Relaxed point defects in SrGa2Se4 (Cccm)

Each is one defect in a periodic cell, named by the atoms that it adds and removes. Nearby atoms may have rearranged, and its site needn't be the most stable one. Unless it was free, the lattice is the bulk crystal's, which may come from another functional.

One Se vacancy (Ga16Se31Sr8, charge +2), relaxed in r2SCAN+rVV10:
55
Lattice="-12.5211 0 0 -6.2606 -10.871 0 -6.2606 0 10.9202" pbc="T T T"
Ga -6.307 -8.107 0
Ga -11.984 -7.035 0.001
Ga -9.366 -2.564 0.001
Ga -3.199 -2.57 0
Se -10.943 -8.126 1.843
Se -14.154 -2.714 1.845
Se -7.857 -2.709 1.847
Se -17.215 -8.184 1.866
Sr -9.323 -5.475 2.774
Sr -15.678 -5.4 2.815
Sr -12.552 -0.08 2.775
Sr -6.159 -0.045 2.83
Se -14.074 -8.198 3.56
Se -7.795 -8.199 3.631
Se -10.974 -2.778 3.584
Se -4.703 -2.748 3.63
Se -17.265 -10.029 5.437
Ga -15.614 -8.293 5.432
Ga -12.507 -8.089 5.419
Se -10.857 -6.358 5.439
Ga -12.517 -2.866 5.438
Ga -9.403 -2.646 5.418
Se -7.747 -0.918 5.446
Se -11.003 -10.029 5.473
Ga -9.354 -8.292 5.482
Ga -18.768 -8.09 5.486
Se -17.118 -6.359 5.475
Se -14.163 -4.594 5.462
Se -7.903 -4.592 5.451
Ga -6.256 -2.865 5.481
Ga -15.662 -2.647 5.488
Se -14.006 -0.918 5.469
Se -14.047 -8.196 7.278
Se -17.223 -2.771 7.329
Se -10.955 -2.742 7.283
Se -20.328 -8.194 7.351
Sr -15.584 -5.475 8.139
Sr -9.416 -5.394 8.096
Sr -6.289 -0.076 8.139
Sr -12.419 -0.044 8.083
Se -10.974 -8.167 9.04
Se -17.213 -8.123 9.075
Se -14.127 -2.703 9.068
Se -7.903 -2.706 9.069
Se -13.983 -10.07 10.918
Ga -15.627 -8.354 10.915
Ga -22.138 -7.886 10.908
Se -14.186 -6.359 10.917
Se -20.471 -6.236 10.915
Se -17.227 -4.64 10.917
Se -10.881 -4.569 10.917
Ga -18.887 -2.868 10.914
Ga -12.568 -2.874 10.914
Se -17.36 -0.955 10.918
Se -11.173 -0.856 10.916

One Se vacancy (Ga16Se31Sr8, charge -2), relaxed in r2SCAN+rVV10:
55
Lattice="-12.5211 0 0 -6.2606 -10.871 0 -6.2606 0 10.9202" pbc="T T T"
Se -4.59 -4.549 0.023
Ga -6.278 -2.848 0.003
Ga -9.377 -2.586 0.01
Se -11.068 -0.888 0.024
Ga -6.11 -8.226 0.532
Ga -15.823 -8.079 0.537
Se -10.955 -8.156 1.801
Se -14.086 -2.72 1.834
Se -7.822 -2.72 1.864
Sr -18.942 -10.836 2.598
Sr -15.496 -5.478 2.592
Sr -12.535 -10.838 2.65
Sr -9.38 -5.473 2.652
Se -14.073 -8.165 3.562
Se -7.855 -8.154 3.565
Se -10.964 -2.711 3.603
Se -4.701 -2.733 3.604
Se -17.316 -9.995 5.335
Se -17.118 -6.318 5.333
Se -11.052 -9.995 5.446
Ga -15.648 -8.274 5.399
Ga -9.39 -8.268 5.441
Ga -18.789 -8.038 5.394
Ga -12.527 -8.039 5.427
Se -10.869 -6.311 5.447
Se -14.17 -4.557 5.443
Ga -15.668 -2.616 5.449
Se -14.006 -0.883 5.445
Se -7.924 -4.56 5.462
Ga -12.508 -2.824 5.455
Ga -6.26 -2.828 5.46
Ga -9.397 -2.609 5.455
Se -7.734 -0.878 5.463
Se -20.318 -8.155 7.259
Se -14.107 -8.145 7.255
Se -17.212 -2.719 7.305
Se -10.956 -2.714 7.306
Sr -18.807 -10.828 8.226
Sr -15.635 -5.478 8.222
Sr -12.469 -10.725 8.288
Sr -9.44 -5.579 8.292
Se -17.228 -8.149 9.032
Se -7.832 -2.713 9.03
Se -14.093 -2.714 9.065
Se -10.955 -8.154 9.244
Se -14.21 -10.199 10.823
Se -20.218 -6.091 10.823
Se -20.262 -9.939 10.918
Ga -15.615 -8.296 10.874
Ga -18.834 -8.006 10.883
Se -14.18 -6.368 10.913
Se -17.079 -4.54 10.898
Ga -18.802 -2.883 10.877
Ga -9.376 -2.557 10.881
Se -11.094 -0.894 10.896

One Se vacancy (Ga16Se31Sr8, charge -1, atomic moments summing to 0.6 μB), relaxed in r2SCAN+rVV10:
55
Lattice="-12.5211 0 0 -6.2606 -10.871 0 -6.2606 0 10.9202" pbc="T T T"
Se -14.026 -9.959 0.003
Se -4.598 -4.562 0.026
Ga -6.276 -2.846 0.008
Ga -9.382 -2.59 0.015
Se -11.058 -0.872 0.029
Ga -15.866 -8.189 0.304
Ga -6.047 -8.112 0.309
Se -10.952 -8.158 1.818
Se -14.086 -2.72 1.852
Se -7.824 -2.722 1.864
Sr -18.899 -10.869 2.668
Sr -12.539 -10.855 2.674
Sr -9.376 -5.458 2.672
Sr -15.542 -5.443 2.666
Se -14.1 -8.165 3.56
Se -7.826 -8.152 3.562
Se -10.969 -2.71 3.613
Se -4.699 -2.734 3.614
Se -17.315 -9.995 5.365
Se -11.052 -9.991 5.422
Ga -15.649 -8.274 5.415
Ga -9.384 -8.268 5.43
Ga -18.788 -8.037 5.408
Ga -12.534 -8.038 5.42
Se -17.12 -6.317 5.364
Se -10.869 -6.315 5.422
Se -14.171 -4.556 5.464
Se -7.928 -4.557 5.464
Ga -12.511 -2.824 5.47
Ga -6.261 -2.834 5.466
Ga -15.669 -2.613 5.464
Ga -9.4 -2.602 5.46
Se -14.009 -0.882 5.465
Se -7.732 -0.88 5.465
Se -14.102 -8.151 7.26
Se -20.325 -8.148 7.261
Se -17.218 -2.723 7.314
Se -10.953 -2.708 7.315
Sr -18.804 -10.837 8.22
Sr -12.481 -10.783 8.236
Sr -15.64 -5.468 8.218
Sr -9.432 -5.52 8.236
Se -17.223 -8.152 9.066
Se -10.954 -8.153 9.066
Se -14.095 -2.715 9.077
Se -7.831 -2.714 9.061
Se -14.041 -10.068 10.889
Ga -15.61 -8.273 10.906
Ga -18.825 -8.034 10.912
Se -14.151 -6.347 10.914
Se -20.391 -6.235 10.89
Se -17.106 -4.542 10.913
Ga -18.796 -2.846 10.905
Ga -9.382 -2.587 10.908
Se -11.073 -0.893 10.911

One Ga vacancy (Ga15Se32Sr8, charge -3), relaxed in r2SCAN+rVV10:
55
Lattice="-12.5211 0 0 -6.2606 -10.871 0 -6.2606 0 10.9202" pbc="T T T"
Ga -12.513 -8.052 -0.001
Ga -3.131 -2.554 -0.001
Se -10.928 -8.184 1.823
Se -14.108 -2.728 1.861
Se -7.85 -2.724 1.852
Se -17.093 -8.175 1.987
Sr -18.794 -10.691 2.547
Sr -9.355 -5.496 2.603
Sr -12.532 -10.825 2.691
Sr -15.696 -5.538 2.675
Se -14.032 -8.145 3.631
Se -7.816 -8.129 3.617
Se -10.955 -2.7 3.592
Se -4.712 -2.717 3.623
Ga -15.619 -8.275 5.444
Ga -18.747 -8.033 5.446
Se -10.825 -6.304 5.435
Ga -12.516 -2.809 5.429
Ga -9.398 -2.597 5.442
Se -13.996 -0.864 5.433
Se -17.286 -10.002 5.451
Se -11.025 -10.002 5.464
Ga -9.359 -8.274 5.476
Ga -12.486 -8.032 5.467
Se -17.087 -6.304 5.48
Se -14.176 -4.54 5.456
Se -7.914 -4.542 5.456
Ga -6.256 -2.809 5.488
Ga -15.66 -2.596 5.466
Se -7.734 -0.864 5.481
Se -20.289 -8.14 7.285
Se -14.07 -8.123 7.3
Se -17.208 -2.696 7.321
Se -10.964 -2.713 7.289
Sr -18.794 -10.824 8.222
Sr -9.437 -5.537 8.239
Sr -15.619 -5.492 8.309
Sr -12.532 -10.689 8.365
Se -10.851 -8.163 8.936
Se -17.202 -8.176 9.088
Se -14.117 -2.72 9.062
Se -7.857 -2.725 9.052
Se -14.206 -10.246 10.914
Se -20.288 -9.962 10.916
Ga -22.13 -8.25 10.916
Ga -15.452 -8.276 10.911
Se -20.448 -6.328 10.917
Se -14.2 -6.288 10.914
Se -17.193 -4.549 10.918
Se -10.861 -4.54 10.918
Ga -12.555 -2.854 10.916
Ga -18.833 -2.818 10.915
Ga -15.675 -2.641 10.919
Se -17.3 -0.892 10.916
Se -11.118 -0.899 10.915

One Ga vacancy (Ga15Se32Sr8, charge -2, atomic moments summing to 0.6 μB), relaxed in r2SCAN+rVV10:
55
Lattice="-12.5211 0 0 -6.2606 -10.871 0 -6.2606 0 10.9202" pbc="T T T"
Se -7.906 -10.193 0.021
Ga -3.126 -2.57 0.005
Se -10.929 -8.185 1.83
Se -7.838 -2.733 1.848
Se -17.106 -8.195 1.923
Se -14.095 -2.732 1.859
Sr -18.809 -10.753 2.591
Sr -9.355 -5.487 2.623
Sr -12.527 -10.844 2.706
Sr -15.683 -5.499 2.686
Se -14.065 -8.149 3.616
Se -7.824 -8.135 3.612
Se -10.957 -2.702 3.594
Se -4.71 -2.712 3.621
Se -17.3 -9.993 5.438
Ga -18.768 -8.032 5.448
Se -10.846 -6.301 5.439
Ga -12.517 -2.811 5.434
Ga -9.4 -2.594 5.442
Se -13.999 -0.864 5.437
Se -11.039 -9.984 5.494
Ga -15.632 -8.27 5.451
Ga -9.371 -8.261 5.464
Ga -12.509 -8.025 5.462
Se -17.107 -6.307 5.469
Se -14.18 -4.54 5.456
Se -7.917 -4.541 5.452
Ga -6.257 -2.81 5.483
Ga -15.663 -2.593 5.466
Se -7.738 -0.863 5.479
Se -20.321 -8.14 7.296
Se -14.082 -8.127 7.3
Se -17.213 -2.692 7.319
Se -10.961 -2.709 7.291
Sr -18.787 -10.842 8.207
Sr -9.412 -5.487 8.223
Sr -12.558 -10.738 8.338
Sr -15.633 -5.477 8.273
Se -10.904 -8.11 9.032
Se -17.205 -8.182 9.077
Se -14.107 -2.723 9.061
Se -7.845 -2.711 9.062
Se -20.261 -9.978 10.912
Ga -22.024 -8.259 10.919
Ga -15.502 -8.279 10.907
Ga -18.759 -8.049 10.918
Se -20.429 -6.32 10.916
Se -14.186 -6.322 10.878
Se -17.165 -4.562 10.915
Se -10.856 -4.55 10.917
Ga -12.546 -2.855 10.912
Ga -18.814 -2.83 10.918
Ga -15.662 -2.637 10.916
Se -17.298 -0.895 10.915
Se -11.097 -0.899 10.917

One interstitial Se atom (Ga16Se33Sr8, charge -2), relaxed in r2SCAN+rVV10:
57
Lattice="-12.5211 0 0 -6.2606 -10.871 0 -6.2606 0 10.9202" pbc="T T T"
Se -11.192 -1.097 0.171
Ga -12.587 -3.262 0.546
Se -10.92 -8.26 1.767
Se -17.193 -8.186 1.789
Se -7.824 -2.714 1.79
Se -14.511 -2.19 1.985
Se -12.577 -4.941 2.264
Sr -9.635 -5.357 2.582
Sr -18.825 -10.792 2.72
Sr -15.481 -5.294 2.655
Sr -6.232 -0.047 2.705
Se -14.085 -8.204 3.574
Se -7.829 -8.055 3.567
Se -4.772 -2.737 3.663
Se -10.832 -2.486 3.706
Se -11.003 -9.989 5.439
Se -17.331 -9.949 5.432
Ga -15.636 -8.263 5.413
Ga -9.374 -8.23 5.416
Ga -12.518 -8.067 5.415
Ga -18.778 -7.97 5.408
Se -17.077 -6.284 5.384
Se -10.888 -6.311 5.45
Ga -12.474 -2.76 5.444
Se -14.148 -4.475 5.476
Se -7.975 -4.515 5.481
Ga -6.27 -2.846 5.528
Ga -15.672 -2.562 5.458
Se -14.01 -0.829 5.473
Ga -9.361 -2.493 5.572
Se -7.661 -0.821 5.577
Se -14.074 -8.208 7.263
Se -20.328 -8.094 7.259
Se -17.188 -2.744 7.334
Se -10.964 -2.67 7.363
Sr -18.797 -10.82 8.148
Sr -15.503 -5.459 8.082
Sr -9.425 -5.42 8.186
Sr -6.228 -0.152 8.31
Se -10.995 -8.278 8.972
Se -17.241 -8.132 9.014
Se -14.055 -2.633 8.982
Se -7.684 -2.951 9.305
Se -16.856 -4.625 10.565
Ga -21.965 -8.41 10.819
Ga -15.641 -8.272 10.828
Se -20.576 -6.462 10.776
Ga -15.639 -2.614 10.819
Se -11.116 -0.825 10.798
Se -20.246 -10.067 10.885
Se -13.998 -10.014 10.871
Ga -18.797 -8.058 10.891
Ga -12.497 -8.089 10.867
Se -14.122 -6.353 10.86
Se -10.874 -4.513 10.909
Ga -12.543 -2.798 10.855
Ga -9.405 -2.508 10.886

One interstitial Se atom (Ga16Se33Sr8, charge -1, atomic moments summing to 0.6 μB), relaxed in r2SCAN+rVV10:
57
Lattice="-12.5211 0 0 -6.2606 -10.871 0 -6.2606 0 10.9202" pbc="T T T"
Se -11.17 -1.073 0.147
Ga -12.578 -3.176 0.431
Se -17.197 -8.167 1.81
Se -10.936 -8.206 1.774
Se -7.828 -2.72 1.801
Se -14.45 -2.247 1.982
Se -12.587 -4.922 2.233
Sr -9.544 -5.368 2.617
Sr -18.827 -10.775 2.731
Sr -15.578 -5.344 2.663
Sr -6.243 -0.032 2.717
Se -14.092 -8.191 3.576
Se -7.835 -8.066 3.58
Se -4.77 -2.735 3.644
Se -10.893 -2.52 3.682
Se -17.331 -9.959 5.436
Se -11.014 -9.988 5.443
Ga -15.638 -8.27 5.423
Ga -9.379 -8.234 5.432
Ga -12.521 -8.061 5.416
Ga -18.78 -7.981 5.418
Se -17.084 -6.292 5.399
Se -10.887 -6.308 5.445
Se -14.141 -4.48 5.433
Ga -15.677 -2.566 5.441
Se -7.966 -4.532 5.468
Ga -6.271 -2.846 5.513
Ga -12.498 -2.736 5.473
Ga -9.373 -2.542 5.541
Se -14.027 -0.822 5.482
Se -7.698 -0.847 5.546
Se -14.069 -8.206 7.267
Se -20.327 -8.099 7.272
Se -17.19 -2.748 7.318
Se -10.957 -2.672 7.352
Sr -15.503 -5.464 8.072
Sr -18.794 -10.83 8.157
Sr -9.427 -5.428 8.179
Sr -6.23 -0.125 8.281
Se -10.96 -8.25 9.013
Se -17.21 -8.158 9.007
Se -14.062 -2.658 8.998
Se -7.71 -2.918 9.27
Se -16.895 -4.639 10.587
Ga -15.635 -8.26 10.845
Se -20.503 -6.431 10.789
Ga -15.638 -2.623 10.84
Se -11.107 -0.835 10.834
Se -20.245 -10.056 10.891
Se -13.993 -10.005 10.886
Ga -21.943 -8.378 10.87
Ga -18.771 -8.088 10.858
Ga -12.497 -8.073 10.879
Se -14.126 -6.337 10.864
Se -10.872 -4.527 10.907
Ga -12.542 -2.808 10.868
Ga -9.414 -2.533 10.895

One interstitial Ga atom (Ga17Se32Sr8, charge +3), relaxed in r2SCAN+rVV10:
57
Lattice="-12.5211 0 0 -6.2606 -10.871 0 -6.2606 0 10.9202" pbc="T T T"
Se -13.968 -10.106 0.03
Ga -9.399 -8.103 0.028
Se -7.882 -6.236 0.03
Se -4.635 -4.646 0.029
Ga -3.115 -2.781 0.03
Se -11.075 -0.777 0.037
Ga -15.753 -8.514 0.095
Ga -6.291 -8.042 0.089
Ga -6.223 -2.836 0.085
Ga -9.281 -2.355 0.109
Se -4.673 -0.945 0.15
Se -7.839 -9.936 0.157
Ga -12.528 -5.45 1.23
Se -11.256 -7.645 1.796
Se -13.779 -3.245 1.804
Se -17.228 -8.207 1.935
Se -7.794 -2.667 1.939
Sr -12.562 -10.846 2.841
Sr -12.471 -0.022 2.846
Sr -15.997 -5.469 2.897
Sr -9.047 -5.394 2.89
Se -14.145 -8.085 3.613
Se -10.904 -2.78 3.616
Se -7.813 -8.2 3.655
Se -4.709 -2.666 3.661
Ga -12.53 -8.004 5.428
Se -10.847 -6.304 5.393
Se -14.191 -4.562 5.405
Ga -12.507 -2.863 5.438
Se -17.265 -10.003 5.506
Se -11.067 -9.969 5.453
Ga -9.39 -8.274 5.487
Ga -15.66 -8.23 5.503
Ga -18.81 -8.101 5.541
Ga -6.228 -2.758 5.549
Ga -15.648 -2.592 5.49
Ga -9.377 -2.629 5.497
Se -13.97 -0.897 5.457
Se -7.772 -0.856 5.506
Se -17.208 -6.323 5.586
Se -7.831 -4.536 5.578
Se -14.046 -8.092 7.311
Se -10.979 -2.765 7.314
Se -20.381 -8.214 7.369
Se -17.172 -2.646 7.374
Sr -9.51 -5.453 8.087
Sr -15.532 -5.415 8.098
Sr -12.579 -10.781 8.158
Sr -12.463 -0.092 8.155
Se -17.115 -8.238 9.028
Se -7.917 -2.647 9.033
Se -10.971 -8.172 9.162
Se -14.078 -2.701 9.167
Ga -18.819 -8.203 10.643
Se -20.47 -6.418 10.703
Se -17.085 -4.471 10.727
Ga -18.736 -2.688 10.656

One interstitial Ga atom (Ga17Se32Sr8, charge +2, atomic moments summing to 0.7 μB), loosely relaxed in r2SCAN+rVV10:
57
Lattice="-12.5211 0 0 -6.2606 -10.871 0 -6.2606 0 10.9202" pbc="T T T"
Se -13.988 -10.055 0.003
Ga -6.257 -8.036 0.041
Ga -6.258 -2.832 0.033
Ga -3.134 -2.658 0.007
Se -11.065 -0.842 0.013
Se -7.761 -9.973 0.064
Ga -15.693 -8.38 0.073
Ga -9.352 -2.506 0.087
Se -4.762 -0.891 0.06
Se -11.05 -7.987 1.809
Ga -12.507 -5.553 1.805
Se -14 -2.899 1.83
Se -17.222 -8.182 1.901
Se -7.801 -2.69 1.904
Sr -12.545 -10.839 2.787
Sr -15.932 -5.419 2.821
Sr -9.094 -5.428 2.827
Sr -12.501 -0.042 2.784
Se -7.818 -8.214 3.633
Se -14.084 -8.049 3.595
Se -10.949 -2.799 3.605
Se -4.707 -2.651 3.642
Se -10.825 -6.301 5.417
Se -14.211 -4.559 5.429
Se -17.252 -9.992 5.455
Se -11.067 -9.971 5.462
Ga -9.378 -8.28 5.482
Ga -15.648 -8.212 5.466
Ga -18.792 -8.09 5.494
Ga -12.509 -7.996 5.453
Se -17.19 -6.31 5.523
Se -7.847 -4.543 5.531
Ga -12.521 -2.868 5.455
Ga -6.242 -2.768 5.51
Ga -15.656 -2.582 5.484
Ga -9.391 -2.636 5.467
Se -13.969 -0.891 5.465
Se -7.781 -0.862 5.471
Se -20.348 -8.186 7.343
Se -14.061 -8.101 7.296
Se -10.968 -2.754 7.303
Se -17.197 -2.668 7.351
Sr -15.608 -5.418 8.14
Sr -9.436 -5.436 8.137
Sr -12.56 -10.822 8.17
Sr -12.478 -0.055 8.157
Se -17.156 -8.196 9.018
Se -7.878 -2.682 9.04
Se -10.934 -8.144 9.125
Se -14.118 -2.724 9.132
Ga -18.773 -8.167 10.754
Ga -18.798 -2.749 10.801
Ga -15.637 -8.202 10.902
Se -20.401 -6.358 10.865
Se -14.16 -6.28 10.917
Se -10.876 -4.586 10.918
Se -17.155 -4.54 10.898

Se in place of one Sr atom (Ga16Se33Sr7, charge +2), relaxed in r2SCAN+rVV10:
56
Lattice="-12.5211 0 0 -6.2606 -10.871 0 -6.2606 0 10.9202" pbc="T T T"
Se -13.996 -9.946 0.005
Ga -15.664 -8.215 0.012
Se -10.876 -4.491 0.016
Ga -3.096 -2.513 0.02
Se -4.795 -0.837 0.024
Se -7.714 -10.015 0.077
Ga -6.239 -8.093 0.064
Ga -12.484 -2.706 0.069
Se -11.02 -0.799 0.144
Se -10.918 -8.162 1.807
Se -7.82 -2.718 1.825
Se -17.184 -8.191 1.878
Se -14.065 -2.607 1.927
Sr -15.714 -5.489 2.632
Sr -9.337 -5.496 2.589
Sr -12.548 -10.849 2.692
Se -14.061 -8.129 3.537
Se -4.766 -2.766 3.527
Se -7.754 -8.559 3.615
Se -12.653 -0.294 3.556
Se -11.13 -2.495 3.691
Ga -15.615 -8.207 5.334
Ga -15.744 -2.782 5.316
Ga -12.518 -8.051 5.415
Se -10.798 -6.364 5.35
Se -17.176 -6.338 5.42
Se -14.197 -4.647 5.442
Se -8.013 -4.484 5.368
Ga -6.297 -2.795 5.421
Se -17.332 -10.044 5.473
Se -11.088 -10.039 5.475
Ga -9.385 -8.388 5.466
Ga -18.822 -8.047 5.495
Ga -9.414 -2.47 5.532
Se -13.987 -0.94 5.512
Se -7.729 -0.815 5.491
Ga -12.508 -3.021 5.652
Se -14.127 -8.163 7.234
Se -17.184 -2.7 7.233
Se -20.364 -8.175 7.317
Se -10.935 -2.712 7.397
Sr -15.683 -5.442 8.238
Sr -9.357 -5.442 8.2
Sr -18.765 -10.827 8.341
Sr -12.496 -10.826 8.296
Se -17.219 -8.14 9.028
Se -14.096 -2.676 9.032
Se -10.97 -8.106 9.087
Se -7.781 -2.67 9.123
Ga -15.621 -8.315 10.863
Ga -18.761 -8.01 10.912
Se -20.409 -6.269 10.897
Se -14.153 -6.338 10.883
Se -10.814 -4.488 10.899
Ga -12.526 -2.807 10.9
Ga -15.655 -2.53 10.907

Se in place of one Sr atom (Ga16Se33Sr7, charge +4), relaxed in r2SCAN+rVV10:
56
Lattice="-12.5211 0 0 -6.2606 -10.871 0 -6.2606 0 10.9202" pbc="T T T"
Se -13.983 -10.043 0.044
Ga -12.516 -8.07 0.009
Se -11.047 -0.889 0.004
Ga -15.685 -8.374 0.119
Ga -9.409 -8.365 0.059
Se -7.912 -6.432 0.066
Se -7.771 -10.104 0.174
Ga -6.282 -8.203 0.2
Se -7.875 -2.674 1.696
Se -14.097 -2.602 1.734
Se -10.975 -8.133 1.868
Se -17.212 -8.306 2.018
Sr -15.727 -5.441 2.606
Sr -9.57 -5.332 2.592
Sr -12.468 -10.865 2.714
Se -4.744 -2.746 3.444
Se -14.029 -8.093 3.533
Se -11.026 -2.279 3.559
Se -18.714 -10.559 3.685
Se -7.655 -8.361 3.732
Ga -15.7 -2.688 5.221
Ga -15.56 -8.08 5.322
Se -14.113 -4.516 5.276
Se -7.967 -4.498 5.252
Ga -12.487 -8.074 5.419
Se -10.78 -6.379 5.381
Ga -12.461 -2.825 5.434
Ga -6.262 -2.8 5.356
Ga -9.389 -2.48 5.398
Se -13.972 -0.808 5.425
Se -7.696 -0.822 5.418
Se -11.05 -10.049 5.506
Se -17.106 -6.213 5.478
Se -17.313 -9.922 5.564
Ga -9.377 -8.387 5.559
Ga -18.801 -7.821 5.704
Se -17.133 -2.692 7.148
Se -14.11 -8.173 7.24
Se -10.927 -2.688 7.254
Se -20.376 -8.161 7.433
Sr -9.389 -5.437 8.113
Sr -15.55 -5.466 8.175
Sr -6.372 -0.044 8.212
Sr -12.588 -0.044 8.31
Se -14.064 -2.778 8.925
Se -7.814 -2.793 8.965
Se -17.197 -8.255 9.088
Se -11.022 -8.268 9.236
Ga -15.664 -2.592 10.718
Se -10.889 -4.609 10.796
Se -17.147 -4.548 10.776
Ga -12.548 -2.881 10.821
Ga -18.796 -2.801 10.836
Ga -9.382 -2.673 10.8
Se -20.497 -6.396 10.895
Se -11.049 -0.954 10.905

Se in place of one Sr atom (Ga16Se33Sr7, charge -2), relaxed in r2SCAN+rVV10:
56
Lattice="-12.5211 0 0 -6.2606 -10.871 0 -6.2606 0 10.9202" pbc="T T T"
Se -7.743 -9.986 0.04
Ga -15.686 -8.19 0.026
Ga -12.608 -2.767 0.047
Se -11.106 -0.857 0.032
Ga -6.266 -8.068 0.063
Se -7.791 -2.715 1.747
Se -10.959 -8.144 1.816
Se -14.283 -2.651 1.762
Se -17.203 -8.106 1.869
Sr -12.538 -10.835 2.704
Sr -9.28 -5.488 2.676
Sr -15.706 -5.382 2.679
Se -11.615 -3.574 3.377
Se -10.476 -1.523 3.471
Se -7.839 -8.156 3.584
Se -14.114 -8.103 3.648
Se -4.738 -2.662 3.612
Se -13.958 -0.926 5.337
Ga -9.367 -8.217 5.418
Ga -18.797 -8.03 5.395
Se -17.199 -6.239 5.445
Se -8.041 -4.353 5.369
Ga -9.386 -2.286 5.436
Se -11.018 -9.951 5.462
Ga -15.67 -8.166 5.534
Ga -12.527 -8.022 5.476
Se -10.876 -6.301 5.469
Se -14.358 -4.615 5.549
Ga -12.639 -2.948 5.45
Ga -6.275 -2.739 5.469
Ga -15.681 -2.55 5.476
Se -17.276 -9.89 5.554
Se -7.601 -0.695 5.588
Se -10.99 -2.684 7.195
Se -20.348 -8.089 7.282
Se -14.061 -8.056 7.343
Se -17.252 -2.674 7.319
Sr -18.869 -10.842 8.107
Sr -9.389 -5.391 8.131
Sr -15.754 -5.408 8.219
Sr -12.488 -10.804 8.282
Se -17.255 -8.131 9.049
Se -14.164 -2.686 8.989
Se -7.836 -2.686 9.01
Se -10.973 -8.104 9.089
Se -10.915 -4.56 10.776
Ga -12.566 -2.831 10.798
Ga -9.457 -2.582 10.809
Se -11.129 -0.852 10.792
Se -20.286 -9.937 10.907
Ga -15.652 -8.288 10.865
Ga -18.791 -7.999 10.905
Se -20.436 -6.257 10.886
Se -14.194 -6.31 10.877
Se -17.163 -4.509 10.901
Ga -15.697 -2.541 10.871

Se in place of one Sr atom (Ga16Se33Sr7, charge -4), loosely relaxed in r2SCAN+rVV10:
56
Lattice="-12.5211 0 0 -6.2606 -10.871 0 -6.2606 0 10.9202" pbc="T T T"
Ga -15.598 -8.196 0.014
Ga -6.199 -8.077 0.05
Ga -3.115 -2.671 0.019
Ga -12.518 -2.77 0.063
Se -10.91 -8.152 1.783
Se -17.121 -8.119 1.832
Se -14.124 -2.795 1.849
Se -7.84 -2.684 1.801
Sr -9.439 -5.37 2.721
Sr -12.515 -10.806 2.752
Sr -15.621 -5.546 2.801
Se -19.003 -10.79 2.853
Se -7.961 -7.892 3.553
Se -10.943 -2.761 3.623
Se -14.112 -8.237 3.697
Se -4.712 -2.739 3.655
Se -17.683 -10.191 4.726
Ga -18.751 -8.057 5.236
Ga -9.381 -8.13 5.43
Ga -12.567 -2.712 5.402
Ga -9.415 -2.663 5.441
Se -11.007 -9.926 5.459
Ga -12.575 -8 5.485
Se -17.107 -6.346 5.474
Se -10.926 -6.234 5.475
Se -14.137 -4.573 5.458
Se -7.904 -4.578 5.483
Ga -6.276 -2.847 5.485
Se -7.751 -0.896 5.476
Ga -15.708 -2.702 5.57
Se -14.189 -0.933 5.665
Ga -15.745 -8.741 5.859
Se -20.279 -8.107 7.232
Se -10.967 -2.682 7.294
Se -17.311 -2.804 7.378
Se -13.766 -7.958 7.525
Sr -18.747 -10.828 8.038
Sr -15.617 -5.504 8.129
Sr -12.49 -10.796 8.197
Sr -9.384 -5.438 8.181
Se -17.211 -8.153 9.004
Se -14.027 -2.755 9.024
Se -10.869 -8.131 9.087
Se -7.819 -2.707 9.081
Ga -15.598 -8.287 10.84
Ga -15.647 -2.585 10.811
Se -20.197 -9.968 10.875
Se -13.966 -9.995 10.873
Ga -18.731 -8.024 10.877
Se -20.346 -6.257 10.89
Se -14.15 -6.312 10.911
Se -10.881 -4.605 10.913
Se -17.111 -4.548 10.884
Ga -12.522 -2.859 10.903
Se -17.27 -0.875 10.865
Se -11.046 -0.916 10.898

Se in place of one Sr atom (Ga16Se33Sr7, charge +1, atomic moments summing to 0.6 μB), loosely relaxed in r2SCAN+rVV10:
56
Lattice="-12.5211 0 0 -6.2606 -10.871 0 -6.2606 0 10.9202" pbc="T T T"
Ga -15.637 -8.261 0.033
Ga -12.496 -8.016 0.009
Se -14.164 -6.291 0.012
Se -10.865 -4.506 0.01
Se -4.559 -4.537 0.016
Ga -12.465 -2.71 0.044
Ga -3.115 -2.569 0.002
Se -10.977 -0.812 0.038
Ga -9.403 -8.252 0.072
Ga -6.206 -8.062 0.138
Se -7.884 -6.34 0.056
Se -7.74 -10.009 0.212
Se -7.795 -2.72 1.837
Se -17.136 -8.206 1.921
Se -10.969 -8.116 1.889
Se -14.071 -2.569 1.883
Sr -9.423 -5.397 2.716
Sr -6.248 -0.004 2.743
Se -20.337 -10.847 2.78
Sr -15.648 -5.467 2.764
Se -7.81 -8.334 3.614
Se -4.715 -2.765 3.592
Se -10.889 -2.667 3.558
Se -14.057 -8.162 3.65
Ga -12.465 -2.811 5.346
Se -14.016 -0.862 5.306
Se -14.135 -4.534 5.444
Ga -15.67 -2.634 5.409
Ga -9.376 -2.622 5.436
Se -17.213 -10.067 5.451
Se -11.029 -10.025 5.493
Ga -15.606 -8.302 5.501
Ga -9.376 -8.312 5.51
Ga -18.706 -8.181 5.456
Ga -12.499 -8.059 5.488
Se -17.129 -6.375 5.472
Se -10.82 -6.344 5.469
Se -7.893 -4.593 5.462
Ga -6.242 -2.859 5.468
Se -7.705 -0.909 5.484
Se -20.291 -8.179 7.298
Se -17.173 -2.727 7.297
Se -10.97 -2.715 7.26
Se -14.044 -8.163 7.354
Sr -18.72 -10.862 8.203
Sr -15.649 -5.438 8.205
Sr -9.394 -5.428 8.201
Sr -6.211 -0.015 8.209
Se -17.169 -8.154 9.102
Se -10.981 -8.158 9.14
Se -14.066 -2.705 9.057
Se -7.789 -2.686 9.114
Se -20.213 -9.97 10.918
Ga -12.508 -2.827 10.914
Ga -15.618 -2.572 10.918
Se -11.044 -0.861 10.918
